Relaxed structures: Fm-3m TaC(100) on Fm-3m Cu(111)

8 cells of TaC(100) on 14 of Cu(111), with [001] along [1-21]; the film is strained by −0.9% and −1.9% in the plane and +0.5% along its normal. The learned potential PET-MAD placed the film on the substrate, for up to three pairs of terminations. DFT then relaxed up to 6 Å on each side of the interface, with the rest of the substrate held and the rest of the film rigid, and the same atoms of each slab alone.

The interface (48 C, 84 Cu and 48 Ta atoms), relaxed in r2SCAN+rVV10:
180
Lattice="0 4.3716 0 -17.6675 0 0 0 0 38.4" pbc="T T F"
Cu -16.405 0.724 7.319
Cu -13.881 0.724 7.319
Cu -11.357 0.724 7.319
Cu -8.833 0.724 7.319
Cu -6.309 0.724 7.319
Cu -3.785 0.724 7.319
Cu -1.261 0.724 7.319
Cu -15.143 2.909 7.319
Cu -12.619 2.909 7.319
Cu -10.095 2.909 7.319
Cu -7.571 2.909 7.319
Cu -5.047 2.909 7.319
Cu -2.523 2.909 7.319
Cu 0.001 2.909 7.319
Cu -15.144 1.452 9.346
Cu -12.62 1.452 9.346
Cu -10.096 1.452 9.346
Cu -7.572 1.452 9.346
Cu -5.048 1.452 9.346
Cu -2.524 1.452 9.346
Cu 0 1.452 9.346
Cu -16.406 3.638 9.346
Cu -13.882 3.638 9.346
Cu -11.358 3.638 9.346
Cu -8.834 3.638 9.346
Cu -6.31 3.638 9.346
Cu -3.786 3.638 9.346
Cu -1.262 3.638 9.346
Cu -17.663 0.002 11.379
Cu -15.139 0.002 11.379
Cu -12.615 0.002 11.379
Cu -10.091 0.002 11.379
Cu -7.567 0.002 11.379
Cu -5.043 0.002 11.379
Cu -2.519 0.002 11.379
Cu -16.401 2.188 11.379
Cu -13.877 2.188 11.379
Cu -11.353 2.188 11.379
Cu -8.829 2.188 11.379
Cu -6.305 2.188 11.379
Cu -3.781 2.188 11.379
Cu -1.257 2.188 11.379
Cu -16.409 0.711 13.439
Cu -11.343 0.712 13.437
Cu -6.283 0.734 13.446
Cu -3.801 0.732 13.447
Cu -13.878 0.765 13.394
Cu -8.834 0.758 13.411
Cu -1.252 0.76 13.409
Cu -17.646 2.909 13.442
Cu -15.154 2.93 13.429
Cu -12.601 2.932 13.424
Cu -10.106 2.907 13.44
Cu -5.042 2.894 13.446
Cu -7.559 2.95 13.4
Cu -2.526 2.95 13.402
Cu -15.173 1.473 15.434
Cu -12.581 1.478 15.424
Cu -7.549 1.53 15.389
Cu -2.537 1.529 15.391
Cu -13.878 3.717 15.38
Cu -8.853 3.692 15.395
Cu -1.233 3.697 15.395
Cu -17.621 1.433 15.523
Cu -10.131 1.43 15.529
Cu -6.262 3.639 15.486
Cu -3.823 3.637 15.492
Cu -16.424 3.618 15.611
Cu -11.324 3.615 15.594
Cu -5.041 1.444 15.666
Cu -7.572 0.067 17.287
Cu -2.515 0.068 17.293
Cu -13.873 2.253 17.268
Cu -8.846 2.252 17.349
Cu -1.237 2.253 17.338
Cu -15.092 0.06 17.489
Cu -12.644 0.062 17.459
Cu -6.412 2.24 17.659
Cu -3.671 2.239 17.681
Cu -10.007 0.048 17.78
Cu -0.082 0.049 17.769
Cu -16.342 2.226 17.837
Cu -11.415 2.228 17.83
Cu -5.048 0.033 17.85
C -7.262 2.164 19.817
C -2.868 2.164 19.82
C -13.901 4.349 19.818
C -16.112 2.165 19.899
Ta -13.9 2.16 19.906
C -11.685 2.165 19.894
Ta -9.482 2.163 19.948
Ta -0.647 2.163 19.945
Ta -7.265 4.347 19.918
Ta -2.865 4.347 19.922
C -9.492 4.351 19.859
C -5.065 4.351 19.911
C -0.638 4.351 19.853
Ta -5.066 2.163 19.993
Ta -16.1 4.349 19.98
Ta -11.699 4.349 19.975
Ta -16.102 2.165 22.146
C -13.899 2.165 22.087
Ta -11.696 2.165 22.145
C -9.485 2.165 22.1
Ta -7.284 2.165 22.141
C -5.065 2.165 22.123
Ta -2.845 2.164 22.142
C -0.646 2.165 22.099
C -16.11 4.351 22.117
Ta -13.898 4.35 22.145
C -11.688 4.351 22.114
Ta -9.472 4.351 22.14
C -7.273 4.351 22.088
Ta -5.066 4.351 22.15
C -2.858 4.351 22.09
Ta -0.661 4.351 22.14
Ta -13.9 2.164 24.34
Ta -9.483 2.164 24.331
Ta -5.066 2.164 24.334
Ta -0.648 2.164 24.332
Ta -16.107 4.351 24.334
Ta -11.689 4.351 24.333
Ta -7.274 4.35 24.336
Ta -2.857 4.35 24.335
C -16.108 2.164 24.385
C -11.69 2.164 24.385
C -7.272 2.164 24.383
C -2.859 2.164 24.383
C -13.899 4.35 24.386
C -9.484 4.35 24.382
C -5.065 4.35 24.387
C -0.646 4.35 24.382
Ta -16.108 2.164 26.609
C -13.899 2.164 26.609
Ta -11.691 2.164 26.609
C -9.482 2.164 26.609
Ta -7.274 2.164 26.609
C -5.066 2.164 26.609
Ta -2.857 2.164 26.609
C -0.649 2.164 26.609
C -16.108 4.35 26.609
Ta -13.899 4.35 26.609
C -11.691 4.35 26.609
Ta -9.482 4.35 26.609
C -7.274 4.35 26.609
Ta -5.066 4.35 26.609
C -2.857 4.35 26.609
Ta -0.649 4.35 26.609
Ta -13.9 2.165 28.788
Ta -9.484 2.165 28.788
Ta -5.067 2.165 28.788
Ta -0.65 2.165 28.788
Ta -16.109 4.351 28.788
Ta -11.692 4.351 28.788
Ta -7.275 4.351 28.788
Ta -2.858 4.351 28.788
C -16.11 2.164 28.866
C -11.694 2.164 28.866
C -7.277 2.164 28.866
C -2.86 2.164 28.866
C -13.902 4.35 28.866
C -9.485 4.35 28.866
C -5.068 4.35 28.866
C -0.651 4.35 28.866
Ta -16.105 2.168 30.932
Ta -11.688 2.168 30.932
Ta -7.271 2.168 30.932
Ta -2.854 2.168 30.932
Ta -13.896 4.354 30.932
Ta -9.479 4.354 30.932
Ta -5.063 4.354 30.932
Ta -0.646 4.354 30.932
C -13.896 2.166 31.168
C -9.479 2.166 31.168
C -5.063 2.166 31.168
C -0.646 2.166 31.168
C -16.105 4.352 31.168
C -11.688 4.352 31.168
C -7.271 4.352 31.168
C -2.854 4.352 31.168

The strained slab of Fm-3m TaC(100) alone (48 C and 48 Ta atoms), relaxed in r2SCAN+rVV10:
96
Lattice="0 4.3716 0 -17.6675 0 0 0 0 25.6" pbc="T T F"
C -16.105 2.164 7.128
C -11.688 2.164 7.128
C -7.271 2.164 7.128
C -2.855 2.164 7.128
C -13.897 4.35 7.128
C -9.48 4.35 7.128
C -5.063 4.35 7.128
C -0.646 4.35 7.128
Ta -13.897 2.164 7.328
Ta -9.48 2.164 7.328
Ta -5.063 2.164 7.328
Ta -0.646 2.164 7.328
Ta -16.105 4.35 7.328
Ta -11.688 4.35 7.328
Ta -7.271 4.35 7.328
Ta -2.855 4.35 7.328
C -13.897 2.164 9.412
C -9.48 2.164 9.412
C -5.063 2.164 9.412
C -0.646 2.164 9.412
C -16.105 4.35 9.412
C -11.688 4.35 9.412
C -7.271 4.35 9.412
C -2.854 4.35 9.412
Ta -16.105 2.164 9.468
Ta -11.688 2.164 9.468
Ta -7.271 2.164 9.468
Ta -2.854 2.164 9.467
Ta -13.897 4.35 9.468
Ta -9.48 4.35 9.468
Ta -5.063 4.35 9.467
Ta -0.646 4.35 9.467
Ta -13.896 2.164 11.636
Ta -9.479 2.165 11.637
Ta -5.062 2.164 11.636
Ta -0.645 2.164 11.636
Ta -16.106 4.349 11.636
Ta -11.689 4.349 11.636
Ta -7.272 4.349 11.636
Ta -2.855 4.35 11.636
C -16.105 2.164 11.697
C -11.688 2.164 11.697
C -7.271 2.164 11.697
C -2.854 2.164 11.697
C -13.897 4.35 11.697
C -9.48 4.35 11.697
C -5.063 4.35 11.697
C -0.646 4.35 11.697
Ta -16.105 2.164 13.916
C -13.897 2.164 13.916
Ta -11.688 2.164 13.916
C -9.48 2.164 13.916
Ta -7.271 2.164 13.916
C -5.063 2.164 13.916
Ta -2.855 2.164 13.916
C -0.646 2.164 13.916
C -16.105 4.35 13.916
Ta -13.897 4.35 13.916
C -11.688 4.35 13.916
Ta -9.48 4.35 13.916
C -7.271 4.35 13.916
Ta -5.063 4.35 13.916
C -2.855 4.35 13.916
Ta -0.646 4.35 13.916
Ta -13.898 2.164 16.095
Ta -9.481 2.164 16.095
Ta -5.064 2.164 16.095
Ta -0.647 2.164 16.095
Ta -16.106 4.35 16.095
Ta -11.69 4.35 16.095
Ta -7.273 4.35 16.095
Ta -2.856 4.35 16.095
C -16.108 2.164 16.173
C -11.691 2.164 16.173
C -7.274 2.164 16.173
C -2.857 2.164 16.173
C -13.899 4.35 16.173
C -9.482 4.35 16.173
C -5.066 4.35 16.173
C -0.649 4.35 16.173
Ta -16.102 2.167 18.239
Ta -11.685 2.167 18.239
Ta -7.269 2.167 18.239
Ta -2.852 2.167 18.239
Ta -13.894 4.353 18.239
Ta -9.477 4.353 18.239
Ta -5.06 4.353 18.239
Ta -0.643 4.353 18.239
C -13.894 2.166 18.475
C -9.477 2.166 18.475
C -5.06 2.166 18.475
C -0.643 2.166 18.475
C -16.102 4.352 18.475
C -11.685 4.352 18.475
C -7.269 4.352 18.475
C -2.852 4.352 18.475
